Relaxed structures: P63/mmc MoSe2(0001) on R-3 CrCl3(0001)

3 cells of MoSe2(0001) on 1 of CrCl3(0001), with [1-100] along [2-1-10]; the film is strained by +3.8% and +3.8% in the plane and −1.9% along its normal. The learned potential PET-MAD placed the film on the substrate, for up to three pairs of terminations. DFT then relaxed up to 6 Å on each side of the interface, with the rest of the substrate held and the rest of the film rigid, and the same atoms of each slab alone.

The interface (24 Cl, 8 Cr, 12 Mo and 24 Se atoms), relaxed in r2SCAN+rVV10:
68
Lattice="5.9515 0 0 2.9758 5.1542 0 0 0 60.48" pbc="T T F"
Cl 1.925 0.096 7.454
Cl 4.906 1.619 7.454
Cl 2.096 3.439 7.454
Cr 0 0 8.787
Cr 2.976 1.718 8.783
Cl 4.021 0.099 10.116
Cl 1.051 1.622 10.116
Cl 3.855 3.433 10.116
Cl 5.072 1.721 13.188
Cl 7.877 3.532 13.188
Cl 4.906 5.055 13.188
Cr 0 0 14.517
Cr 5.952 3.436 14.522
Cl 6.831 1.715 15.851
Cl 4.021 3.535 15.851
Cl 7.002 5.059 15.851
Cl 2.096 0.003 18.922
Cl 4.901 1.814 18.922
Cl 1.93 3.337 18.922
Cr 2.976 1.718 20.256
Cr 5.952 3.436 20.251
Cl 6.997 1.817 21.585
Cl 4.027 3.34 21.585
Cl 6.831 5.151 21.585
Cl 1.924 0.098 24.656
Cl 4.905 1.618 24.656
Cl 2.099 3.439 24.655
Cr 0 0 25.989
Cr 2.976 1.718 25.985
Cl 4.023 0.101 27.321
Cl 1.051 1.619 27.32
Cl 3.853 3.435 27.32
Se 5.95 0.007 30.501
Se 2.975 1.726 30.502
Se 5.95 3.443 30.496
Mo 3.966 0.007 32.115
Mo 6.942 1.726 32.115
Mo 3.967 3.443 32.116
Se 5.951 0.008 33.729
Se 2.975 1.725 33.729
Se 5.951 3.443 33.729
Se 1.992 0.012 36.91
Se 4.968 1.73 36.91
Se 1.992 3.448 36.91
Mo 3.975 0.013 38.532
Mo 0.999 1.731 38.532
Mo 3.975 3.449 38.532
Se 1.991 0.013 40.153
Se 4.967 1.731 40.153
Se 7.942 3.449 40.153
Se 3.978 0.014 43.34
Se 1.002 1.732 43.34
Se 3.978 3.45 43.34
Mo 1.994 0.013 44.96
Mo 4.969 1.731 44.96
Mo 1.994 3.449 44.96
Se 3.976 0.013 46.581
Se 1 1.731 46.581
Se 3.976 3.449 46.581
Se 1.996 0.009 49.803
Se 4.972 1.728 49.803
Se 1.996 3.446 49.803
Mo 3.982 0.01 51.413
Mo 1.006 1.728 51.413
Mo 3.982 3.446 51.413
Se 1.998 0.009 53.029
Se 4.974 1.727 53.029
Se 1.998 3.445 53.029

The strained slab of P63/mmc MoSe2(0001) alone (12 Mo and 24 Se atoms), relaxed in r2SCAN+rVV10:
36
Lattice="5.9515 0 0 2.9758 5.1542 0 0 0 35.84" pbc="T T F"
Se 5.955 0.012 6.646
Se 2.979 1.73 6.646
Se 5.955 3.449 6.646
Mo 3.971 0.012 8.261
Mo 6.947 1.73 8.261
Mo 3.971 3.448 8.261
Se 5.955 0.012 9.876
Se 2.979 1.73 9.876
Se 5.955 3.448 9.876
Se 1.994 0.013 13.075
Se 4.969 1.732 13.075
Se 1.994 3.45 13.075
Mo 3.977 0.014 14.696
Mo 1.001 1.732 14.696
Mo 3.977 3.45 14.696
Se 1.993 0.015 16.318
Se 4.969 1.733 16.318
Se 1.993 3.451 16.318
Se 3.979 0.015 19.504
Se 1.004 1.733 19.504
Se 3.979 3.451 19.504
Mo 1.996 0.014 21.125
Mo 4.971 1.732 21.125
Mo 1.996 3.45 21.125
Se 3.978 0.014 22.746
Se 1.002 1.732 22.746
Se 3.978 3.45 22.746
Se 1.998 0.011 25.968
Se 4.974 1.729 25.968
Se 1.998 3.447 25.968
Mo 3.984 0.012 27.578
Mo 1.008 1.73 27.578
Mo 3.984 3.448 27.578
Se 2 0.011 29.194
Se 4.976 1.728 29.194
Se 2 3.447 29.194
